Relaxed surfaces of Ti2Cr2AlC3 (P63/mmc)

Miller indices refer to the conventional cell with roughly a = 3.0 Å, c = 22.5 Å. A slab's termination, or an adsorbate's site, needn't be the most stable one. Unless it was free, the lattice is the bulk crystal's, which may come from another functional.

A (0001) slab (8 Al, 24 C, 16 Cr and 16 Ti atoms), relaxed in r2SCAN with the first 36 atoms held:
64
Lattice="2.9892 0 0 0 10.3416 0 0 0 35.3625" pbc="T T F"
Ti 1.495 0.853 12.169
Ti 0 3.442 12.163
Ti 1.495 6.024 12.169
Ti 0 8.613 12.163
C 0 1.716 13.533
C 1.495 4.308 13.49
C 0 6.887 13.533
C 1.495 9.479 13.49
Cr 1.495 2.587 14.503
Cr 0 5.13 14.491
Cr 1.495 7.757 14.503
Cr 0 10.301 14.491
Al 1.495 0.867 16.622
Al 0 3.435 16.622
Al 1.495 6.038 16.622
Al 0 8.606 16.622
Cr 1.495 2.587 18.741
Cr 1.495 7.757 18.741
Cr 0 5.13 18.753
Cr 0 10.301 18.753
C 0 1.716 19.711
C 0 6.887 19.711
C 1.495 4.308 19.754
C 1.495 9.479 19.754
Ti 1.495 0.853 21.075
Ti 0 3.442 21.081
Ti 1.495 6.024 21.075
Ti 0 8.613 21.081
C 0 0.004 22.316
C 1.495 2.581 22.318
C 0 5.175 22.316
C 1.495 7.752 22.318
Ti 0 1.732 23.56
Ti 1.495 4.314 23.554
Ti 0 6.903 23.56
Ti 1.495 9.485 23.554
Cr 0 0.003 7.356
Cr 1.495 2.614 7.386
Cr 0 5.173 7.356
Cr 1.495 7.785 7.386
C 1.495 0.882 8.272
C 1.495 6.053 8.272
C 0 3.429 8.351
C 0 8.599 8.351
Ti 0 1.733 9.708
Ti 1.495 4.303 9.694
Ti 0 6.904 9.708
Ti 1.495 9.474 9.694
C 0 0.002 10.914
C 1.495 2.58 10.914
C 0 5.173 10.914
C 1.495 7.751 10.914
C 1.495 0.869 24.92
C 0 3.448 24.879
C 1.495 6.04 24.92
C 0 8.619 24.879
Cr 0 0.001 25.898
Cr 1.495 2.62 25.897
Cr 0 5.171 25.898
Cr 1.495 7.791 25.897
Al 0 1.7 28.008
Al 1.495 4.338 28.037
Al 0 6.871 28.008
Al 1.495 9.509 28.037

A (10-10) slab (8 Al, 24 C, 16 Cr and 16 Ti atoms, net moment 2.7 μB), relaxed in r2SCAN:
64
Lattice="2.9892 0 0 0 22.7813 0 0 0 29.3266" pbc="T T F"
Al 1.495 17.086 7.723
Cr 0 14.983 8.432
Cr 0 19.189 8.432
C 1.495 13.903 9.067
C 1.495 20.269 9.067
Ti 0 12.605 9.978
Ti 0 21.567 9.978
Al 0 17.086 10.131
C 1.495 0.078 10.691
C 1.495 11.312 10.691
Cr 1.495 14.915 10.836
Cr 1.495 19.257 10.836
C 0 13.899 11.627
C 0 20.273 11.627
Ti 0 1.222 11.653
Ti 0 10.168 11.653
C 1.495 2.618 12.489
C 1.495 8.773 12.489
Ti 1.495 12.606 12.514
Ti 1.495 21.566 12.514
Al 1.495 17.086 12.581
C 0 0.021 13.349
C 0 11.369 13.349
Cr 0 14.939 13.349
Cr 0 19.233 13.349
Cr 0 3.483 13.383
Cr 0 7.908 13.383
Ti 1.495 1.222 14.247
Al 1.495 5.695 14.233
Ti 1.495 10.168 14.247
C 1.495 13.958 14.224
C 1.495 20.214 14.224
C 0 2.567 15.103
C 0 8.823 15.103
Ti 0 12.613 15.079
Al 0 17.086 15.093
Ti 0 21.559 15.079
Cr 1.495 14.874 15.944
Cr 1.495 19.298 15.944
Cr 1.495 3.549 15.978
Cr 1.495 7.842 15.978
C 1.495 11.412 15.977
C 1.495 22.76 15.977
Al 0 5.695 16.745
Ti 0 1.216 16.813
Ti 0 10.175 16.813
C 0 14.008 16.838
C 0 20.164 16.838
C 1.495 2.508 17.699
C 1.495 8.883 17.699
Ti 1.495 12.613 17.674
Ti 1.495 21.559 17.674
Cr 0 3.524 18.49
Cr 0 7.866 18.49
C 0 11.469 18.636
C 0 22.703 18.636
Al 1.495 5.695 19.196
Ti 1.495 1.214 19.349
Ti 1.495 10.176 19.349
C 0 2.512 20.26
C 0 8.878 20.26
Cr 1.495 3.592 20.895
Cr 1.495 7.799 20.895
Al 0 5.695 21.603

A (0001) slab (16 Al, 48 C, 32 Cr and 32 Ti atoms, net moment 0.9 μB), relaxed in r2SCAN:
128
Lattice="2.9892 0 0 0 20.6833 0 0 0 37.4813" pbc="T T F"
Al 1.495 1.083 7.412
Al 0 3.427 7.433
Al 1.495 5.903 7.435
Al 0 8.264 7.404
Cr 1.495 12.882 9.441
Cr 1.495 18.209 9.445
Cr 0 0.136 9.467
Cr 1.495 7.645 9.523
Cr 0 10.146 9.464
Cr 0 15.518 9.454
Cr 1.495 2.673 9.555
Cr 0 5.121 9.564
C 0 11.965 10.315
C 0 17.277 10.315
C 1.495 14.662 10.395
C 1.495 19.929 10.446
C 0 1.787 10.499
C 0 6.842 10.541
C 1.495 9.396 10.496
C 1.495 4.331 10.59
Ti 0 13.779 11.748
Ti 1.495 0.901 11.84
Ti 1.495 11.145 11.779
Ti 1.495 16.387 11.764
Ti 0 19.03 11.777
Ti 0 3.471 11.904
Ti 1.495 6.014 11.893
Ti 0 8.571 11.851
C 0 0.027 13.048
C 0 10.336 13.027
C 1.495 12.914 12.975
C 0 15.527 12.964
C 1.495 18.118 12.984
C 1.495 2.599 13.119
C 0 5.18 13.136
C 1.495 7.747 13.107
Ti 0 12.078 14.244
Ti 1.495 14.658 14.218
Ti 0 17.255 14.233
Ti 0 1.738 14.337
Ti 1.495 9.491 14.301
Ti 1.495 19.835 14.275
Ti 1.495 4.321 14.37
Ti 0 6.91 14.357
C 0 13.798 15.548
C 0 8.638 15.639
C 1.495 11.229 15.626
C 1.495 16.384 15.591
C 0 18.958 15.581
C 1.495 0.862 15.679
C 0 3.45 15.68
C 1.495 6.05 15.721
Cr 1.495 7.821 16.649
Cr 0 10.372 16.618
Cr 1.495 12.987 16.557
Cr 0 15.514 16.558
Cr 1.495 18.127 16.57
Cr 0 20.664 16.624
Cr 1.495 2.613 16.665
Cr 0 5.177 16.689
Al 0 12.066 18.704
Al 1.495 14.669 18.682
Al 0 17.239 18.696
Al 1.495 19.841 18.73
Al 0 1.725 18.778
Al 1.495 4.328 18.799
Al 0 6.898 18.785
Al 1.495 9.5 18.752
Cr 1.495 12.955 20.816
Cr 0 15.519 20.792
Cr 1.495 18.163 20.833
Cr 0 0.03 20.863
Cr 1.495 2.645 20.925
Cr 0 5.172 20.924
Cr 1.495 7.786 20.911
Cr 0 10.322 20.857
C 1.495 11.204 21.803
C 0 13.791 21.801
C 1.495 16.392 21.76
C 0 18.979 21.842
C 1.495 0.888 21.855
C 0 3.456 21.933
C 1.495 6.043 21.891
C 0 8.616 21.9
Ti 0 12.08 23.144
Ti 1.495 14.662 23.112
Ti 0 17.252 23.124
Ti 0 1.736 23.237
Ti 0 6.914 23.248
Ti 1.495 9.494 23.207
Ti 1.495 19.832 23.181
Ti 1.495 4.317 23.263
C 0 15.521 24.346
C 0 10.369 24.433
C 1.495 12.941 24.363
C 1.495 18.089 24.374
C 1.495 2.572 24.507
C 0 5.185 24.517
C 1.495 7.777 24.497
C 0 20.678 24.454
Ti 1.495 11.243 25.642
Ti 0 13.813 25.577
Ti 1.495 16.356 25.588
Ti 0 18.913 25.63
Ti 1.495 0.804 25.703
Ti 0 3.437 25.733
Ti 1.495 6.045 25.717
Ti 0 8.688 25.704
C 1.495 14.673 26.891
C 0 17.183 26.941
C 1.495 9.587 27.035
C 0 12.129 26.982
C 1.495 19.738 26.986
C 1.495 4.321 27.086
C 0 1.623 27.167
C 0 6.935 27.166
Cr 1.495 13.015 27.926
Cr 0 15.463 27.917
Cr 1.495 2.54 28.04
Cr 0 5.176 28.028
Cr 1.495 7.867 28.036
Cr 0 10.478 28.014
Cr 1.495 17.987 27.958
Cr 0 20.488 28.017
Al 0 13.768 30.048
Al 1.495 16.245 30.046
Al 1.495 11.425 30.069
Al 0 18.605 30.077
